Orthorhombic HfNi6Al from first principles

HfNi6Al was derived from HfPd6Al (P4/mmm; itself a constructed crystal) by rearranging the Al and Hf atoms into a pattern of space group Amm2, then replacing Pd by Ni.

We optimised the atoms and lattice with plane-wave r2SCAN in our DFT code, keeping the symmetry. For comparison we relaxed it with PBEsol (our DFT code) and the machine-learned potential MACE-MPA-0.

Computing times, on virtual CPUs of a shared AMD EPYC server
Method | k-points | One run
r2SCAN (our DFT code) | 6×4×6 | 3 min on 4 CPUs
r2SCAN (VASP) | 6×4×6 | not given
PBEsol (our DFT code) | 6×4×6 | 87 s on 6 CPUs
MACE-MPA-0 | n/a | 1.2 s on 1 CPU
One run is the wall time to compute the 24-atom cell from scratch, at fixed geometry with those k-points, plus any analysis of its bands, orbitals and charges, which differs between methods.

The properties listed below are for a state with no moment on Ni. The density of states is a broadened average over interpolated bands, and can be 20% or more from the value at the Fermi level itself.

The crystal is orthorhombic, Amm2 (No. 38), with a = 7.211 Å, b = 5.112 Å, c = 15.326 Å. Its sites are Al 2b (1/2, 0, 0.9969), 2b (1/2, 0, 0.6661), 2a (0, 0, 0.0030); Hf 2b (1/2, 0, 0.3368), 2a (0, 0, 0.6662), 2a (0, 0, 0.3312); Ni 2a (0, 0, 0.5002), 2a (0, 0, 0.1624), 2a (0, 0, 0.8370), 2b (1/2, 0, 0.5041), 2b (1/2, 0, 0.1627), 2b (1/2, 0, 0.8337), 8f (0.249, 0.257, 0.4205), 8f (0.257, 0.246, 0.0816), 8f (0.258, 0.254, 0.2479).

Formation energy (eV/atom): r2SCAN gives −0.438, PBEsol gives −0.482, MACE-MPA-0 gives −0.478
Volume per atom (Å³): r2SCAN gives 11.77, PBEsol gives 11.68, MACE-MPA-0 gives 12.18
Bulk modulus (GPa): MACE-MPA-0 gives 173
Density of states within 0.4 eV of E_F (states/eV per atom): r2SCAN gives 0.78, PBEsol gives 0.86

It has no band gap in r2SCAN, and the states at the Fermi level are mainly Ni d.

At 0 K, MACE-MPA-0 finds no imaginary vibration in a supercell of 48 atoms.